Relaxed structures from a DFT study of the reaction C2H4(g) → C2H4* (addition to dangling bonds; one C atom bonds to each site) at the two atoms of one dimer (bare Si and bare Si) on otherwise Cl-covered Si(001)-2×1

They can include metastable forms, forms that only their symmetry keeps from distorting, and reference structures, such as a clean host or a free molecule. Many lattices were held, and may come from another functional. Learned potentials proposed many of the starting structures, and made any amorphous part.

A slab (14 Cl, 32 H and 112 Si atoms), relaxed in r2SCAN+rVV10 with the first 64 atoms held:
158
Lattice="15.3748 0 0 0 15.3748 0 0 0 25" pbc="T T F"
H 1.922 0.789 6
H 5.766 0.789 6
H 9.609 0.789 6
H 13.453 0.789 6
H 1.922 3.055 6
H 5.766 3.055 6
H 9.609 3.055 6
H 13.453 3.055 6
H 1.922 4.633 6
H 5.766 4.633 6
H 9.609 4.633 6
H 13.453 4.633 6
H 1.922 6.899 6
H 5.766 6.899 6
H 9.609 6.899 6
H 13.453 6.899 6
H 1.922 8.476 6
H 5.766 8.476 6
H 9.609 8.476 6
H 13.453 8.476 6
H 1.922 10.742 6
H 5.766 10.742 6
H 9.609 10.742 6
H 13.453 10.742 6
H 1.922 12.32 6
H 5.766 12.32 6
H 9.609 12.32 6
H 13.453 12.32 6
H 1.922 14.586 6
H 5.766 14.586 6
H 9.609 14.586 6
H 13.453 14.586 6
Si 1.922 1.922 6.968
Si 5.766 1.922 6.968
Si 9.609 1.922 6.968
Si 13.453 1.922 6.968
Si 1.922 5.766 6.968
Si 5.766 5.766 6.968
Si 9.609 5.766 6.968
Si 13.453 5.766 6.968
Si 1.922 9.609 6.968
Si 5.766 9.609 6.968
Si 9.609 9.609 6.968
Si 13.453 9.609 6.968
Si 1.922 13.453 6.968
Si 5.766 13.453 6.968
Si 9.609 13.453 6.968
Si 13.453 13.453 6.968
Si 0 1.922 8.327
Si 3.844 1.922 8.327
Si 7.687 1.922 8.327
Si 11.531 1.922 8.327
Si 0 5.766 8.327
Si 3.844 5.766 8.327
Si 7.687 5.766 8.327
Si 11.531 5.766 8.327
Si 0 9.609 8.327
Si 3.844 9.609 8.327
Si 7.687 9.609 8.327
Si 11.531 9.609 8.327
Si 0 13.453 8.327
Si 3.844 13.453 8.327
Si 7.687 13.453 8.327
Si 11.531 13.453 8.327
Si 3.874 0 9.681
Si 7.657 0 9.683
Si 11.558 0 9.684
Si 15.342 0 9.683
Si 3.88 3.846 9.686
Si 7.655 3.843 9.679
Si 11.567 3.84 9.674
Si 15.345 3.844 9.683
Si 3.877 7.687 9.684
Si 7.654 7.688 9.685
Si 11.551 7.687 9.685
Si 15.343 7.687 9.683
Si 3.881 11.529 9.685
Si 7.655 11.532 9.68
Si 11.567 11.534 9.674
Si 15.345 11.531 9.683
Si 9.615 3.832 10.941
Si 9.615 11.543 10.941
Si 1.921 0 10.958
Si 9.608 0 10.967
Si 1.924 3.844 10.959
Si 1.923 7.687 10.959
Si 9.601 7.688 10.973
Si 1.924 11.531 10.958
Si 5.764 0 11.114
Si 13.448 0 11.118
Si 13.451 3.841 11.115
Si 5.772 3.853 11.126
Si 5.764 7.688 11.124
Si 13.445 7.687 11.111
Si 5.772 11.522 11.126
Si 13.451 11.534 11.114
Si 1.92 1.922 12.279
Si 9.605 1.926 12.281
Si 9.578 5.744 12.272
Si 1.925 5.765 12.28
Si 1.925 9.609 12.278
Si 9.577 9.632 12.272
Si 9.605 13.45 12.281
Si 1.92 13.453 12.277
Si 5.765 1.922 12.509
Si 13.448 1.923 12.516
Si 5.785 5.775 12.534
Si 13.451 5.768 12.508
Si 5.784 9.601 12.534
Si 13.449 9.607 12.507
Si 5.764 13.453 12.51
Si 13.447 13.452 12.515
Si 0.092 1.921 13.761
Si 3.75 1.924 13.758
Si 7.775 1.927 13.762
Si 11.432 1.925 13.766
Si 11.433 5.727 13.757
Si 0.092 5.763 13.757
Si 3.753 5.77 13.762
Si 7.8 5.825 13.8
Si 0.091 9.61 13.754
Si 3.752 9.608 13.763
Si 7.8 9.551 13.8
Si 11.432 9.649 13.757
Si 7.775 13.449 13.761
Si 0.091 13.454 13.757
Si 3.748 13.453 13.759
Si 11.431 13.451 13.767
Si 10.45 7.688 14.538
Si 0.713 -0.001 14.971
Si 3.132 0.001 14.969
Si 8.392 0.001 14.969
Si 10.81 0.001 14.972
Si 0.712 3.843 14.971
Si 3.131 3.846 14.97
Si 10.781 3.833 14.985
Si 8.364 3.861 14.971
Si 0.702 7.688 14.967
Si 3.122 7.689 14.976
Si 0.706 11.531 14.967
Si 3.125 11.531 14.971
Si 8.363 11.516 14.969
Si 10.779 11.543 14.986
Si 8.252 7.688 15.214
Cl 3.837 0.004 16.902
Cl 7.693 0.002 16.905
Cl 11.515 0.001 16.906
Cl 0.01 3.843 16.905
Cl 3.831 3.842 16.905
Cl 7.675 3.857 16.912
Cl 11.498 3.884 16.915
Cl 3.829 7.693 16.91
Cl 15.331 7.689 16.889
Cl 3.82 11.542 16.908
Cl 7.676 11.521 16.911
Cl 11.487 11.49 16.919
Cl 15.361 11.528 16.895
Cl 0.013 15.368 16.906

A slab (2 C, 14 Cl, 36 H and 112 Si atoms), relaxed in r2SCAN+rVV10 with the first 64 atoms held:
164
Lattice="15.3748 0 0 0 15.3748 0 0 0 25" pbc="T T F"
H 1.922 0.789 6
H 5.766 0.789 6
H 9.609 0.789 6
H 13.453 0.789 6
H 1.922 3.055 6
H 5.766 3.055 6
H 9.609 3.055 6
H 13.453 3.055 6
H 1.922 4.633 6
H 5.766 4.633 6
H 9.609 4.633 6
H 13.453 4.633 6
H 1.922 6.899 6
H 5.766 6.899 6
H 9.609 6.899 6
H 13.453 6.899 6
H 1.922 8.476 6
H 5.766 8.476 6
H 9.609 8.476 6
H 13.453 8.476 6
H 1.922 10.742 6
H 5.766 10.742 6
H 9.609 10.742 6
H 13.453 10.742 6
H 1.922 12.32 6
H 5.766 12.32 6
H 9.609 12.32 6
H 13.453 12.32 6
H 1.922 14.586 6
H 5.766 14.586 6
H 9.609 14.586 6
H 13.453 14.586 6
Si 1.922 1.922 6.968
Si 5.766 1.922 6.968
Si 9.609 1.922 6.968
Si 13.453 1.922 6.968
Si 1.922 5.766 6.968
Si 5.766 5.766 6.968
Si 9.609 5.766 6.968
Si 13.453 5.766 6.968
Si 1.922 9.609 6.968
Si 5.766 9.609 6.968
Si 9.609 9.609 6.968
Si 13.453 9.609 6.968
Si 1.922 13.453 6.968
Si 5.766 13.453 6.968
Si 9.609 13.453 6.968
Si 13.453 13.453 6.968
Si 0 1.922 8.327
Si 3.844 1.922 8.327
Si 7.687 1.922 8.327
Si 11.531 1.922 8.327
Si 0 5.766 8.327
Si 3.844 5.766 8.327
Si 7.687 5.766 8.327
Si 11.531 5.766 8.327
Si 0 9.609 8.327
Si 3.844 9.609 8.327
Si 7.687 9.609 8.327
Si 11.531 9.609 8.327
Si 0 13.453 8.327
Si 3.844 13.453 8.327
Si 7.687 13.453 8.327
Si 11.531 13.453 8.327
Si 3.875 0 9.684
Si 7.66 0 9.684
Si 11.56 0 9.684
Si 15.343 0 9.682
Si 3.875 3.845 9.684
Si 7.656 3.842 9.68
Si 11.563 3.841 9.679
Si 15.337 3.846 9.686
Si 3.874 7.687 9.682
Si 7.661 7.687 9.68
Si 11.566 7.687 9.678
Si 15.34 7.687 9.682
Si 3.875 11.53 9.684
Si 7.656 11.532 9.68
Si 11.563 11.534 9.679
Si 15.338 11.529 9.686
Si 1.921 0 10.959
Si 9.61 0 10.969
Si 1.92 3.844 10.958
Si 9.609 3.838 10.95
Si 1.92 7.687 10.956
Si 9.614 7.687 10.95
Si 1.92 11.53 10.958
Si 9.609 11.537 10.951
Si 5.768 0 11.117
Si 13.452 0 11.116
Si 5.769 3.848 11.119
Si 13.444 3.852 11.123
Si 5.768 7.687 11.111
Si 13.452 7.687 11.118
Si 5.769 11.527 11.12
Si 13.444 11.523 11.123
Si 1.919 1.923 12.279
Si 9.614 1.927 12.285
Si 1.917 5.767 12.278
Si 9.648 5.76 12.258
Si 1.917 9.607 12.279
Si 9.648 9.615 12.258
Si 9.614 13.448 12.285
Si 1.919 13.451 12.279
Si 5.768 1.924 12.514
Si 13.45 1.923 12.509
Si 5.775 5.776 12.517
Si 13.414 5.774 12.524
Si 5.775 9.598 12.517
Si 13.414 9.601 12.524
Si 5.767 13.451 12.514
Si 13.45 13.451 12.509
Si 0.074 5.762 13.745
Si 7.821 5.762 13.727
Si 0.074 9.612 13.745
Si 7.821 9.613 13.727
Si 0.09 1.922 13.759
Si 3.749 1.921 13.758
Si 7.782 1.925 13.767
Si 11.442 1.933 13.769
Si 3.749 5.768 13.762
Si 11.405 5.872 13.797
Si 11.406 9.503 13.797
Si 3.749 9.606 13.762
Si 11.442 13.443 13.769
Si 0.09 13.451 13.76
Si 3.749 13.454 13.758
Si 7.782 13.45 13.768
Si 8.433 3.855 14.949
Si 10.85 3.887 14.948
Si 8.592 7.687 14.855
Si 8.433 11.52 14.95
Si 10.85 11.488 14.948
Si 0.709 0 14.97
Si 3.128 0 14.97
Si 8.407 0.001 14.973
Si 10.826 0 14.971
Si 0.705 3.848 14.967
Si 3.125 3.844 14.964
Si 0.676 7.687 14.951
Si 3.089 7.687 14.963
Si 0.706 11.525 14.968
Si 3.126 11.531 14.965
Si 11.043 7.688 15.324
H 6.474 6.757 16.343
H 6.475 8.615 16.345
C 7.017 7.686 16.49
Cl 0.01 -0.001 16.906
Cl 3.835 0 16.904
Cl 7.701 0.004 16.909
Cl 11.524 0.001 16.908
Cl 0.01 3.849 16.905
Cl 3.841 3.85 16.899
Cl 11.505 3.898 16.909
Cl 7.702 3.956 16.892
Cl 3.695 7.686 16.946
Cl 15.336 7.683 16.883
Cl 7.703 11.417 16.893
Cl 0.013 11.522 16.906
Cl 3.845 11.524 16.898
Cl 11.506 11.48 16.908
C 8.282 7.684 17.028
H 8.752 6.757 17.341
H 8.754 8.611 17.343

A slab (2 C, 14 Cl, 36 H and 112 Si atoms), relaxed in r2SCAN+rVV10 with the first 64 atoms held:
164
Lattice="15.3748 0 0 0 15.3748 0 0 0 25" pbc="T T F"
H 1.922 0.789 6
H 5.766 0.789 6
H 9.609 0.789 6
H 13.453 0.789 6
H 1.922 3.055 6
H 5.766 3.055 6
H 9.609 3.055 6
H 13.453 3.055 6
H 1.922 4.633 6
H 5.766 4.633 6
H 9.609 4.633 6
H 13.453 4.633 6
H 1.922 6.899 6
H 5.766 6.899 6
H 9.609 6.899 6
H 13.453 6.899 6
H 1.922 8.476 6
H 5.766 8.476 6
H 9.609 8.476 6
H 13.453 8.476 6
H 1.922 10.742 6
H 5.766 10.742 6
H 9.609 10.742 6
H 13.453 10.742 6
H 1.922 12.32 6
H 5.766 12.32 6
H 9.609 12.32 6
H 13.453 12.32 6
H 1.922 14.586 6
H 5.766 14.586 6
H 9.609 14.586 6
H 13.453 14.586 6
Si 1.922 1.922 6.968
Si 5.766 1.922 6.968
Si 9.609 1.922 6.968
Si 13.453 1.922 6.968
Si 1.922 5.766 6.968
Si 5.766 5.766 6.968
Si 9.609 5.766 6.968
Si 13.453 5.766 6.968
Si 1.922 9.609 6.968
Si 5.766 9.609 6.968
Si 9.609 9.609 6.968
Si 13.453 9.609 6.968
Si 1.922 13.453 6.968
Si 5.766 13.453 6.968
Si 9.609 13.453 6.968
Si 13.453 13.453 6.968
Si 0 1.922 8.327
Si 3.844 1.922 8.327
Si 7.687 1.922 8.327
Si 11.531 1.922 8.327
Si 0 5.766 8.327
Si 3.844 5.766 8.327
Si 7.687 5.766 8.327
Si 11.531 5.766 8.327
Si 0 9.609 8.327
Si 3.844 9.609 8.327
Si 7.687 9.609 8.327
Si 11.531 9.609 8.327
Si 0 13.453 8.327
Si 3.844 13.453 8.327
Si 7.687 13.453 8.327
Si 11.531 13.453 8.327
Si 3.875 0 9.682
Si 7.658 0 9.682
Si 11.56 0 9.682
Si 15.343 0 9.682
Si 3.873 3.842 9.679
Si 7.657 3.843 9.681
Si 11.56 3.843 9.68
Si 15.343 3.843 9.68
Si 3.876 7.687 9.682
Si 7.661 7.687 9.688
Si 11.555 7.687 9.688
Si 15.34 7.687 9.682
Si 3.873 11.532 9.679
Si 7.657 11.532 9.681
Si 11.56 11.532 9.681
Si 15.343 11.532 9.68
Si 1.921 0 10.958
Si 9.609 0 10.963
Si 1.921 3.843 10.956
Si 9.609 3.848 10.959
Si 1.921 7.687 10.955
Si 9.608 7.687 10.98
Si 1.921 11.531 10.956
Si 9.609 11.526 10.959
Si 5.766 0 11.115
Si 13.451 0 11.116
Si 5.763 3.841 11.109
Si 13.452 3.842 11.111
Si 5.766 7.687 11.116
Si 13.45 7.687 11.117
Si 5.763 11.534 11.11
Si 13.452 11.533 11.111
Si 1.921 1.922 12.277
Si 9.608 1.926 12.279
Si 1.92 5.765 12.275
Si 9.608 5.757 12.296
Si 1.92 9.609 12.275
Si 9.608 9.617 12.296
Si 9.608 13.449 12.279
Si 1.921 13.452 12.277
Si 5.765 1.922 12.51
Si 13.45 1.923 12.51
Si 5.762 5.758 12.505
Si 13.45 5.76 12.508
Si 5.762 9.617 12.505
Si 13.45 9.615 12.508
Si 5.765 13.452 12.51
Si 13.45 13.452 12.51
Si 0.091 1.922 13.757
Si 3.75 1.922 13.758
Si 7.779 1.921 13.762
Si 11.436 1.922 13.762
Si 0.091 5.764 13.753
Si 3.748 5.764 13.753
Si 7.763 5.764 13.766
Si 11.448 5.768 13.772
Si 0.091 9.611 13.753
Si 3.748 9.611 13.753
Si 7.764 9.61 13.766
Si 11.448 9.607 13.773
Si 0.091 13.453 13.756
Si 3.749 13.453 13.758
Si 7.779 13.453 13.762
Si 11.436 13.453 13.762
Si 8.417 7.687 14.933
Si 10.779 7.687 14.942
Si 0.709 0 14.968
Si 3.128 0 14.969
Si 8.399 0 14.971
Si 10.817 0 14.97
Si 0.71 3.844 14.967
Si 3.128 3.844 14.967
Si 8.396 3.846 14.968
Si 10.816 3.846 14.968
Si 0.708 7.688 14.963
Si 3.13 7.687 14.963
Si 0.71 11.531 14.966
Si 3.128 11.531 14.967
Si 8.396 11.528 14.968
Si 10.816 11.529 14.969
C 8.804 7.686 16.82
C 10.367 7.689 16.827
Cl 0.002 0 16.901
Cl 3.834 -0.001 16.902
Cl 7.698 0.001 16.907
Cl 11.522 0.001 16.905
Cl 0.005 3.843 16.902
Cl 3.834 3.843 16.901
Cl 7.696 3.864 16.913
Cl 11.512 3.862 16.914
Cl 3.864 7.688 16.892
Cl 15.351 7.689 16.892
Cl 0 11.533 16.9
Cl 3.834 11.531 16.901
Cl 7.698 11.511 16.913
Cl 11.511 11.514 16.915
H 8.393 6.801 17.312
H 10.777 6.807 17.325
H 8.39 8.568 17.314
H 10.774 8.573 17.323
